Relaxed structures from a DFT study of interstitial O in GaAs (F-43m)

They can include metastable forms and reference structures, such as a clean host or a free molecule. Learned potentials proposed many of the starting structures, and made any amorphous part.

A periodic cell (As128Ga128O, charge -2), relaxed in DD-r2SCAN (8.6% exact exchange):
257
Lattice="-11.3152 11.3152 11.3152 11.3152 -11.3152 11.3152 11.3152 11.3152 -11.3152" pbc="T T T"
Ga 8.489 11.315 -8.486
As 7.077 7.078 -7.073
As 12.728 7.076 -7.071
As 9.903 9.901 -7.072
As 7.077 12.724 -7.07
Ga 5.664 5.662 -5.663
Ga 11.315 5.661 -5.657
Ga 8.489 8.487 -5.657
As 7.071 4.243 -4.243
As 4.243 7.07 -4.242
As 9.898 7.071 -4.24
As 7.064 9.899 -4.248
As 4.243 12.732 -4.241
Ga 2.87 17.01 -2.866
Ga 11.308 2.832 -2.825
Ga 16.977 2.833 -2.825
Ga 2.822 5.662 -2.821
Ga 8.481 5.654 -2.823
Ga 14.137 5.65 -2.833
Ga 5.659 8.48 -2.825
Ga 11.314 8.486 -2.822
Ga 8.478 11.309 -2.832
Ga 5.66 14.149 -2.825
As 1.405 1.438 -1.404
As 7.071 1.414 -1.414
As 4.242 4.243 -1.414
As 9.903 4.249 -1.408
As 15.557 4.243 -1.414
As 12.72 7.049 -1.424
As 1.411 7.078 -1.408
As 7.077 7.076 -1.408
As 4.236 9.898 -1.42
As 9.877 9.893 -1.424
As 1.415 12.724 -1.407
As 7.071 12.73 -1.414
As 4.238 15.565 -1.42
As 1.421 18.364 -1.404
Ga 5.664 -0.006 0.005
Ga 11.315 0 0.004
Ga 16.975 0.006 -0.002
Ga 2.822 2.836 0.005
Ga 8.481 2.834 -0.003
Ga 14.137 2.825 -0.007
Ga 5.662 5.654 -0.003
Ga 11.271 5.695 0.038
Ga 8.523 8.443 0.038
Ga 2.828 8.487 0.004
Ga -0.001 11.314 0.004
Ga 5.652 11.309 -0.007
Ga 2.834 14.147 -0.003
Ga 0.004 16.965 0.005
As 1.413 -1.414 1.413
As 7.077 -1.417 1.421
As 12.728 -1.414 1.418
As 18.379 -1.412 1.421
As 4.243 1.415 1.412
As 9.898 1.417 1.414
As 15.558 1.417 1.414
As 1.411 4.25 1.42
As 7.077 4.249 1.418
As 12.72 4.233 1.392
As 4.244 7.071 1.414
As 1.413 9.901 1.418
As 7.061 9.893 1.392
As 4.244 12.731 1.414
As 1.415 15.552 1.421
As 9.982 7.154 1.498
Ga 5.653 -2.828 2.829
Ga 16.968 -2.829 2.83
Ga 2.828 0 2.826
Ga 8.488 0 2.83
Ga 14.143 0.004 2.829
Ga 0 2.825 2.829
Ga 5.659 2.832 2.823
Ga 11.314 2.835 2.829
Ga 16.979 2.825 2.835
Ga -2.826 5.65 2.835
Ga 14.155 5.607 2.816
Ga 2.828 5.661 2.83
Ga 8.523 5.695 2.786
Ga -0.005 8.486 2.829
Ga 5.663 8.486 2.829
Ga 2.831 11.315 2.829
Ga 8.436 11.328 2.817
Ga -0.001 14.14 2.83
Ga 5.652 14.152 2.835
Ga 2.827 16.977 2.829
Ga -0.001 19.802 2.826
Ga 11.544 8.716 3.059
As 7.064 -4.237 4.246
As 12.728 -4.245 4.244
As 4.238 -1.414 4.244
As 9.903 -1.414 4.244
As 15.554 -1.414 4.244
As 1.413 1.411 4.244
As 7.064 1.409 4.242
As 12.728 1.416 4.244
As -1.41 4.237 4.246
As 4.236 4.237 4.242
As 9.876 4.233 4.236
As 12.729 6.932 4.244
As 7.061 7.049 4.236
As 1.413 7.075 4.244
As -1.418 9.901 4.244
As 4.244 9.901 4.244
As 9.76 9.901 4.244
As 1.413 12.726 4.244
As -4.234 12.753 4.236
As -1.41 15.565 4.242
As 4.236 15.565 4.246
As 15.58 4.233 4.251
As -4.234 7.049 4.251
As 7.061 12.753 4.252
Ga 5.659 -5.66 5.664
Ga 2.828 -2.829 5.662
Ga 8.489 -2.829 5.657
Ga 14.143 -2.833 5.658
Ga -0.001 0 5.662
Ga 5.653 -0.001 5.658
Ga 11.314 0.004 5.658
Ga 16.968 0 5.657
Ga -2.833 2.832 5.664
Ga 2.827 2.825 5.658
Ga 8.477 2.825 5.652
Ga 14.143 2.835 5.658
Ga 11.302 5.608 5.671
Ga -5.696 5.695 5.7
Ga -0.001 5.661 5.657
Ga 5.652 5.65 5.652
Ga -2.836 8.486 5.658
Ga 2.831 8.486 5.658
Ga 8.436 8.474 5.671
Ga -5.609 11.328 5.671
Ga -0.005 11.315 5.658
Ga 5.663 11.315 5.658
Ga 2.828 14.141 5.657
Ga -2.826 14.152 5.652
As 12.72 -7.062 7.096
As 4.243 -4.244 7.075
As 9.898 -4.245 7.074
As 1.413 -1.414 7.075
As 7.077 -1.412 7.067
As 12.728 -1.415 7.069
As -1.417 1.416 7.075
As 4.243 1.416 7.075
As 9.898 1.417 7.074
As -4.251 4.25 7.069
As 1.415 4.25 7.067
As 7.071 4.243 7.073
As 12.736 4.233 7.096
As -1.418 7.071 7.073
As 4.244 7.071 7.073
As 9.906 7.078 7.067
As -4.234 9.893 7.095
As 1.413 9.901 7.069
As 7.061 9.909 7.096
As -1.418 12.731 7.074
As 4.244 12.731 7.074
As 1.411 15.552 7.067
Ga -5.696 8.444 8.449
Ga 8.522 11.359 8.45
Ga 8.481 -5.663 8.49
Ga 5.664 -2.823 8.483
Ga 11.315 -2.829 8.483
Ga 2.828 0 8.493
Ga 8.482 0.006 8.49
Ga 14.142 0 8.483
Ga 0.005 2.836 8.483
Ga 5.66 2.833 8.492
Ga 11.32 2.824 8.495
Ga -2.836 5.654 8.49
Ga 2.834 5.655 8.49
Ga 8.494 5.666 8.478
Ga -0.001 8.487 8.483
Ga 5.652 8.492 8.494
Ga 11.301 8.474 8.537
Ga -8.475 11.328 8.537
Ga -2.826 11.309 8.494
Ga 2.828 11.314 8.483
Ga -5.668 14.135 8.478
As 9.903 -7.078 9.895
As 7.071 -4.243 9.901
As 4.265 -1.406 9.891
As 9.905 -1.412 9.895
As 1.421 1.438 9.891
As 7.065 1.411 9.907
As -1.416 4.243 9.901
As 4.239 4.237 9.907
As 9.9 4.243 9.901
As -4.251 7.076 9.895
As 1.415 7.078 9.895
As 7.071 7.072 9.901
As -7.05 9.893 9.911
As -1.41 9.899 9.908
As 4.236 9.903 9.908
As 9.876 9.909 9.911
As 1.411 12.724 9.895
As 7.077 12.726 9.895
Ga 8.481 -8.483 11.31
Ga 11.308 -5.661 11.312
Ga 5.648 -5.649 11.324
Ga 2.841 -2.842 11.266
Ga 8.489 -2.823 11.308
Ga -0.013 0.013 11.266
Ga -2.821 2.82 11.324
Ga 8.48 2.832 11.312
Ga -5.655 5.654 11.31
Ga 0.004 5.662 11.308
Ga 5.66 5.652 11.312
Ga -8.488 8.486 11.309
Ga -2.833 8.48 11.312
Ga 2.827 8.486 11.319
Ga 8.478 8.492 11.32
Ga 5.619 0.044 11.353
Ga 2.871 2.792 11.353
As 1.414 -1.415 12.59
As 9.898 -9.9 12.728
As 7.071 -7.072 12.73
As 4.236 -4.238 12.736
As 9.897 -4.244 12.729
As 7.081 -1.406 12.707
As -1.41 1.409 12.736
As 9.897 1.415 12.729
As -4.244 4.243 12.73
As 7.065 4.237 12.734
As 1.421 4.253 12.707
As -7.072 7.071 12.728
As -1.417 7.07 12.729
As 4.243 7.07 12.729
As 9.898 7.071 12.728
As 4.16 1.332 12.813
Ga 5.706 -2.842 14.131
Ga 8.479 0 14.144
Ga 5.619 2.792 14.101
Ga -0.014 2.878 14.132
Ga 2.828 5.651 14.145
Ga 8.482 5.655 14.139
Ga -0.002 8.483 14.144
Ga -2.838 5.662 14.15
Ga 2.597 -0.231 14.375
O 1.413 -1.415 15.559
As 4.382 -1.415 15.559
As 1.413 1.554 15.559
As -1.439 4.253 15.567
As 4.265 4.253 15.551
Ga 2.6 -2.601 16.745
Ga 0.229 -0.23 16.743
Ga -2.793 2.791 17.017
Ga 2.84 2.878 16.986
Ga -0.001 5.651 16.974
As 4.159 -4.161 18.305
As -1.333 1.332 18.305
As 4.236 1.408 18.382
As -4.238 4.237 18.384
As 1.413 -1.415 18.527
Ga -0.045 2.791 19.765
Ga -0.001 0 22.624

A periodic cell (As128Ga128O), relaxed in r2SCAN:
257
Lattice="-11.3358 11.3358 11.3358 11.3358 -11.3358 11.3358 11.3358 11.3358 -11.3358" pbc="T T T"
As 12.748 9.918 -9.918
As 9.918 12.75 -9.919
Ga 11.33 8.501 -8.502
As 12.749 7.087 -7.084
As 9.913 9.916 -7.084
Ga 11.332 5.67 -5.667
Ga 8.495 8.496 -5.668
Ga 14.165 8.504 -5.665
Ga 5.667 11.333 -5.668
Ga 11.332 11.332 -5.667
Ga 8.501 14.163 -5.67
As 7.082 4.257 -4.254
As 12.751 4.255 -4.25
As 9.917 12.75 -4.25
As 7.077 15.582 -4.261
As 9.919 7.089 -4.248
As 7.085 9.916 -4.249
As 4.258 18.403 -4.238
Ga 5.65 14.17 -2.851
Ga 5.729 2.842 -2.777
Ga 11.335 2.838 -2.833
Ga 17.001 2.835 -2.834
Ga 8.501 5.672 -2.837
Ga 14.168 5.67 -2.832
Ga 5.665 8.498 -2.836
Ga 11.335 8.506 -2.828
Ga 8.505 11.331 -2.831
Ga 2.83 16.995 -2.827
As 1.418 1.415 -1.415
As 7.122 1.414 -1.38
As 12.752 1.42 -1.416
As 18.417 1.418 -1.416
As 15.585 4.25 -1.418
As 4.256 4.253 -1.413
As 9.918 4.254 -1.416
As 1.417 7.083 -1.418
As 7.085 7.086 -1.416
As 12.754 7.087 -1.413
As 4.246 9.916 -1.421
As 9.927 9.924 -1.403
As 7.059 12.75 -1.445
As 4.247 15.582 -1.416
As 1.416 18.415 -1.411
Ga 5.667 0.007 0.007
Ga 11.341 0.002 0.004
Ga 17.002 0.002 0
Ga 2.835 2.837 0
Ga 8.525 2.838 0.025
Ga 14.168 2.835 0.002
Ga 19.838 2.831 -0.001
Ga 0 5.667 -0.002
Ga 5.669 5.671 0.004
Ga 11.335 5.67 0
Ga 17.004 5.664 -0.003
Ga 2.832 8.501 -0.001
Ga 8.503 8.503 0.001
Ga 5.662 11.336 -0.005
Ga 2.829 14.168 0
Ga 8.456 14.181 -0.045
Ga 5.658 17.009 -0.004
Ga 2.83 19.832 0.008
As 7.077 -1.407 1.422
As 12.755 -1.416 1.419
As 4.247 1.421 1.419
As 9.931 1.415 1.432
As 15.584 1.417 1.418
As 1.416 4.25 1.416
As 18.423 4.246 1.415
As 7.086 4.253 1.421
As 12.751 4.252 1.417
As 4.248 7.085 1.418
As 9.919 7.086 1.42
As 1.415 9.919 1.415
As 7.078 9.917 1.413
As 4.247 12.752 1.414
As 9.848 12.76 1.367
As 1.414 15.59 1.415
As 7.072 15.596 1.409
As 4.246 18.421 1.422
Ga 5.654 -2.82 2.834
Ga 11.327 -2.829 2.828
Ga 2.83 0 2.834
Ga 8.5 0.003 2.84
Ga 14.17 -0.001 2.838
Ga 19.836 -0.003 2.833
Ga 0.008 2.823 2.832
Ga 5.667 2.836 2.836
Ga 11.341 2.836 2.843
Ga 17.003 2.832 2.833
Ga -2.807 5.64 2.83
Ga 2.833 5.666 2.833
Ga 8.502 5.669 2.837
Ga 14.171 5.668 2.831
Ga 0 8.501 2.831
Ga 5.664 8.502 2.832
Ga 11.338 8.5 2.836
Ga 2.831 11.337 2.832
Ga 8.479 11.346 2.829
Ga -0.005 14.177 2.828
Ga 5.658 14.177 2.828
Ga 2.829 17.005 2.836
As 12.746 -4.246 4.245
As 18.419 1.414 4.249
As 15.582 4.249 4.247
As 1.416 7.084 4.248
As 7.081 7.084 4.25
As -1.416 9.922 4.245
As 4.248 9.919 4.248
As 9.903 9.919 4.238
As 1.417 12.765 4.24
As 7.067 12.755 4.249
As -1.42 15.59 4.25
As 7.065 -4.229 4.253
As 4.243 -1.41 4.255
As 9.916 -1.416 4.254
As 15.587 -1.42 4.251
As 1.418 1.411 4.254
As 7.082 1.419 4.255
As 12.752 1.415 4.255
As -1.401 4.233 4.254
As 4.248 4.25 4.252
As 9.918 4.252 4.254
As -4.209 7.043 4.255
As 12.754 7.083 4.253
As -4.25 12.751 4.253
As 4.247 15.591 4.252
Ga -0.003 11.355 5.65
Ga 5.663 -5.663 5.668
Ga 8.504 -2.836 5.672
Ga 14.167 -2.836 5.666
Ga 5.666 0.001 5.672
Ga 11.331 0 5.671
Ga 2.834 2.83 5.67
Ga 8.499 2.836 5.671
Ga 14.164 2.835 5.666
Ga 0.006 5.664 5.667
Ga 5.666 5.668 5.667
Ga 11.333 5.669 5.67
Ga 17.003 5.66 5.661
Ga -2.819 8.494 5.663
Ga 2.832 8.502 5.664
Ga 8.493 8.503 5.665
Ga 14.184 8.474 5.681
Ga -5.623 11.316 5.688
Ga 5.659 11.335 5.67
Ga 11.292 11.297 5.704
Ga -2.836 14.174 5.669
Ga 2.831 14.174 5.668
Ga 8.482 14.171 5.66
As 7.08 -7.081 7.086
As 9.925 -4.261 7.082
As 15.583 -4.255 7.081
As 4.247 -4.247 7.088
As 1.414 -1.415 7.089
As 7.084 -1.418 7.088
As 12.75 -1.419 7.083
As 4.251 1.417 7.09
As 9.913 1.416 7.088
As 15.576 1.414 7.076
As 1.419 4.249 7.086
As 7.081 4.253 7.087
As 12.748 4.25 7.086
As -1.41 7.085 7.079
As 4.251 7.085 7.082
As 9.917 7.09 7.083
As -4.221 9.903 7.102
As 1.42 9.948 7.056
As 7.08 9.92 7.084
As -1.416 12.759 7.082
As 4.248 12.757 7.085
As 9.905 12.763 7.086
As -6.983 12.718 7.183
Ga 11.338 -8.504 8.504
Ga 8.503 -5.669 8.502
Ga 14.168 -5.67 8.5
Ga 5.665 -2.831 8.507
Ga 11.336 -2.838 8.499
Ga 2.831 0.003 8.507
Ga 8.496 0.001 8.508
Ga 14.164 -0.001 8.5
Ga -0.009 2.841 8.499
Ga 5.663 2.838 8.508
Ga 11.33 2.834 8.503
Ga -2.849 5.674 8.482
Ga 2.838 5.666 8.5
Ga 8.499 5.671 8.501
Ga -5.666 8.498 8.506
Ga -0.002 8.545 8.459
Ga 5.665 8.501 8.503
Ga 11.34 8.493 8.51
Ga -8.49 11.324 8.527
Ga -2.819 11.341 8.51
Ga 2.832 11.341 8.501
Ga 8.493 11.337 8.502
As 9.918 -7.088 9.919
As 7.085 -4.252 9.918
As 4.248 -1.413 9.925
As 9.92 -1.419 9.916
As 1.41 1.424 9.918
As 7.076 1.416 9.925
As 12.749 1.417 9.918
As 4.241 4.242 9.931
As -1.437 4.268 9.895
As 9.912 4.252 9.92
As -4.253 7.086 9.918
As 7.079 7.083 9.921
As 1.427 7.153 9.85
As -7.079 9.907 9.935
As -1.41 9.925 9.92
As 4.251 9.923 9.918
As 9.918 9.919 9.914
Ga -0.033 5.785 11.219
Ga 2.831 -2.829 11.342
Ga 8.503 -2.832 11.332
Ga 11.333 0 11.335
Ga 8.493 2.836 11.338
Ga 5.66 5.665 11.338
Ga 11.329 5.667 11.338
Ga -2.849 8.522 11.331
Ga 2.837 8.506 11.336
Ga 8.499 8.502 11.333
Ga 11.333 11.333 11.335
Ga 0.006 0.021 11.351
Ga 5.647 0.016 11.351
Ga 2.79 2.848 11.358
As 1.365 4.406 12.602
As 9.919 -4.253 12.75
As 7.085 -1.416 12.746
As -1.436 7.109 12.737
As 4.256 -4.255 12.75
As 1.424 -1.41 12.774
As 4.215 1.412 12.78
As 9.915 1.419 12.75
As 7.072 4.245 12.759
As 4.243 7.077 12.759
As 9.912 7.084 12.753
As 7.082 9.918 12.751
Ga -0.195 3.085 13.914
Ga 5.738 -2.899 14.16
Ga 2.973 -0.158 14.212
Ga 8.5 -0.001 14.166
Ga 5.652 2.824 14.178
Ga -2.87 5.704 14.161
Ga 2.792 5.655 14.153
Ga 8.493 5.666 14.169
Ga 5.664 8.498 14.165
O 1.288 2.289 14.581
As 4.368 -1.53 15.626
As 4.213 4.227 15.586
As -1.471 4.293 15.587
As 7.076 7.079 15.587
As 1.729 1.153 15.84
Ga 0.008 5.661 16.99
Ga 5.645 5.654 16.987
Ga 2.954 2.801 17.146
As 1.432 -1.43 18.433
As 1.423 4.236 18.419

A periodic cell (As128Ga128O, charge -2), relaxed in r2SCAN:
257
Lattice="-11.3358 11.3358 11.3358 11.3358 -11.3358 11.3358 11.3358 11.3358 -11.3358" pbc="T T T"
Ga 8.504 11.335 -8.502
As 7.09 7.091 -7.086
As 12.752 7.088 -7.084
As 9.921 9.919 -7.084
As 7.09 12.747 -7.082
Ga 5.674 5.672 -5.673
Ga 11.335 5.672 -5.667
Ga 8.504 8.503 -5.667
As 7.083 4.251 -4.251
As 7.077 9.917 -4.256
As 4.251 7.082 -4.249
As 9.916 7.084 -4.248
As 4.251 12.755 -4.249
Ga 2.876 17.041 -2.871
Ga 11.328 2.837 -2.831
Ga 17.008 2.838 -2.83
Ga 2.827 5.672 -2.826
Ga 8.497 5.664 -2.828
Ga 14.163 5.66 -2.838
Ga 5.67 8.496 -2.831
Ga 11.334 8.502 -2.827
Ga 8.493 11.33 -2.838
Ga 5.671 14.175 -2.83
As 1.408 1.44 -1.407
As 7.083 1.417 -1.417
As 4.25 4.251 -1.417
As 9.921 4.257 -1.41
As 15.585 4.251 -1.416
As 1.414 7.091 -1.41
As 7.09 7.088 -1.41
As 12.743 7.061 -1.427
As 4.244 9.917 -1.423
As 9.894 9.911 -1.426
As 1.418 12.747 -1.41
As 7.084 12.753 -1.416
As 4.246 15.593 -1.423
As 1.424 18.397 -1.406
Ga 5.674 -0.006 0.005
Ga 11.335 0 0.004
Ga 17.005 0.006 -0.002
Ga 2.827 2.842 0.005
Ga 8.497 2.839 -0.003
Ga 14.163 2.83 -0.007
Ga 5.672 5.664 -0.004
Ga 11.291 5.705 0.038
Ga 2.833 8.503 0.004
Ga 8.538 8.458 0.038
Ga -0.001 11.335 0.004
Ga 5.662 11.33 -0.007
Ga 2.839 14.173 -0.002
Ga 0.005 16.996 0.005
As 1.416 -1.417 1.415
As 7.09 -1.419 1.423
As 12.752 -1.417 1.421
As 18.413 -1.415 1.423
As 4.251 1.418 1.415
As 9.916 1.419 1.416
As 15.587 1.419 1.416
As 12.743 4.241 1.394
As 1.414 4.257 1.423
As 7.09 4.257 1.421
As 4.252 7.084 1.416
As 1.416 9.919 1.421
As 7.074 9.911 1.394
As 4.252 12.754 1.416
As 1.418 15.58 1.423
As 10.001 7.168 1.501
Ga 5.663 -2.833 2.834
Ga 16.999 -2.834 2.835
Ga 2.833 0 2.831
Ga 8.504 0 2.835
Ga 14.169 0.004 2.834
Ga 0 2.83 2.834
Ga 5.67 2.837 2.828
Ga 11.334 2.84 2.834
Ga 17.01 2.83 2.84
Ga 14.181 5.617 2.822
Ga -2.831 5.66 2.84
Ga 2.833 5.672 2.835
Ga 8.538 5.705 2.791
Ga -0.005 8.502 2.834
Ga 5.673 8.502 2.834
Ga 2.836 11.336 2.834
Ga 8.45 11.348 2.822
Ga -0.001 14.166 2.835
Ga 5.662 14.178 2.84
Ga 2.832 17.007 2.834
Ga -0.001 19.838 2.831
Ga 11.563 8.73 3.063
As 7.077 1.411 4.249
As 4.244 4.244 4.249
As 9.894 4.241 4.243
As 7.074 7.061 4.243
As -4.242 12.776 4.243
As -1.412 15.593 4.249
As 12.752 -4.253 4.251
As 7.077 -4.245 4.254
As 4.246 -1.417 4.251
As 9.921 -1.417 4.251
As 15.582 -1.417 4.251
As 1.416 1.413 4.251
As 12.752 1.419 4.251
As -1.412 4.244 4.253
As 15.609 4.241 4.26
As 12.752 6.945 4.251
As -4.242 7.061 4.26
As 1.416 7.089 4.251
As -1.42 9.919 4.251
As 4.252 9.919 4.251
As 9.778 9.919 4.251
As 1.416 12.749 4.251
As 7.074 12.776 4.26
As 4.244 15.593 4.254
Ga 5.67 -5.671 5.675
Ga 2.833 -2.834 5.672
Ga 8.504 -2.834 5.668
Ga 14.169 -2.838 5.668
Ga -0.001 0 5.672
Ga 5.663 -0.001 5.669
Ga 11.335 0.004 5.669
Ga 16.999 0 5.668
Ga -2.838 2.837 5.675
Ga 2.832 2.83 5.669
Ga 8.493 2.83 5.663
Ga 14.169 2.84 5.669
Ga 11.322 5.617 5.681
Ga -5.707 5.705 5.712
Ga -0.001 5.672 5.667
Ga 5.662 5.66 5.662
Ga -2.841 8.502 5.669
Ga 2.836 8.502 5.668
Ga 8.45 8.489 5.681
Ga -5.619 11.348 5.681
Ga -0.005 11.336 5.669
Ga 5.673 11.336 5.669
Ga -2.831 14.177 5.662
Ga 2.833 14.166 5.668
As 12.743 -7.075 7.109
As 4.251 -4.252 7.088
As 9.916 -4.253 7.087
As 1.416 -1.417 7.088
As 7.09 -1.415 7.08
As 12.752 -1.417 7.082
As -1.419 1.418 7.088
As 4.251 1.418 7.088
As 9.917 1.42 7.086
As 12.76 4.241 7.109
As -4.259 4.257 7.082
As 1.418 4.257 7.08
As 7.084 4.251 7.085
As -1.42 7.084 7.087
As 4.252 7.084 7.086
As 9.924 7.091 7.079
As -4.242 9.911 7.109
As 1.416 9.919 7.082
As 7.074 9.927 7.109
As -1.421 12.754 7.086
As 4.252 12.754 7.087
As 1.414 15.58 7.08
Ga 8.497 -5.673 8.506
Ga 5.674 -2.828 8.498
Ga 11.335 -2.834 8.499
Ga 2.833 0 8.509
Ga 8.498 0.006 8.505
Ga 14.168 0 8.499
Ga 0.005 2.842 8.498
Ga 5.671 2.838 8.508
Ga 11.34 2.83 8.51
Ga -2.84 5.664 8.506
Ga 2.839 5.665 8.505
Ga 8.51 5.677 8.493
Ga -5.707 8.459 8.465
Ga -0.001 8.503 8.499
Ga 5.662 8.508 8.51
Ga -2.831 11.33 8.51
Ga 2.833 11.335 8.499
Ga 8.538 11.379 8.465
Ga -5.678 14.161 8.493
Ga 11.322 8.489 8.553
Ga -8.49 11.348 8.553
As 9.921 -7.091 9.913
As 7.083 -4.251 9.92
As 4.273 -1.409 9.909
As 9.923 -1.415 9.913
As 1.424 1.44 9.909
As 7.078 1.413 9.925
As 4.246 4.245 9.926
As -1.418 4.251 9.92
As 9.918 4.251 9.919
As -4.259 7.089 9.913
As 1.418 7.091 9.913
As 7.084 7.085 9.919
As -7.063 9.911 9.929
As -1.412 9.917 9.926
As 4.244 9.921 9.926
As 9.894 9.927 9.929
As 1.414 12.747 9.913
As 7.09 12.749 9.913
Ga 8.497 -8.498 11.331
Ga 5.658 -5.659 11.345
Ga 11.328 -5.671 11.333
Ga 2.845 -2.846 11.286
Ga 8.505 -2.828 11.329
Ga -0.014 0.012 11.286
Ga -2.826 2.825 11.345
Ga 8.495 2.838 11.332
Ga -5.665 5.664 11.331
Ga 0.005 5.672 11.329
Ga 5.671 5.663 11.332
Ga -8.503 8.502 11.33
Ga -2.838 8.496 11.333
Ga 2.832 8.502 11.34
Ga 8.493 8.508 11.341
Ga 5.629 0.044 11.374
Ga 2.877 2.796 11.374
As 1.416 -1.417 12.613
As 7.094 -1.409 12.73
As 1.424 4.261 12.73
As 9.916 -9.918 12.751
As 7.083 -7.085 12.753
As 9.915 -4.252 12.752
As 4.243 -4.245 12.76
As 4.166 1.333 12.837
As -1.412 1.411 12.76
As 9.915 1.418 12.752
As 7.078 4.245 12.757
As -4.252 4.251 12.753
As -7.085 7.084 12.751
As -1.419 7.082 12.752
As 4.251 7.083 12.752
As 9.917 7.084 12.751
Ga 5.629 2.797 14.127
Ga 5.717 -2.847 14.158
Ga 8.494 0 14.17
Ga -0.014 2.884 14.158
Ga -2.843 5.672 14.176
Ga 2.833 5.662 14.17
Ga 8.498 5.665 14.164
Ga -0.001 8.498 14.17
Ga 2.605 -0.228 14.398
O 1.416 -1.417 15.587
As 4.39 -1.417 15.587
As 1.416 1.557 15.587
As -1.442 4.261 15.596
As 4.273 4.261 15.579
Ga 2.605 -2.606 16.776
Ga 0.227 -0.229 16.776
Ga -2.797 2.796 17.048
Ga 2.845 2.884 17.017
Ga -0.001 5.662 17.004
As 4.166 -4.167 18.337
As -1.334 1.333 18.337
As 4.243 1.411 18.415
As -4.246 4.245 18.418
As 1.416 -1.417 18.561
Ga -0.045 2.796 19.801
Ga -0.001 0 22.666
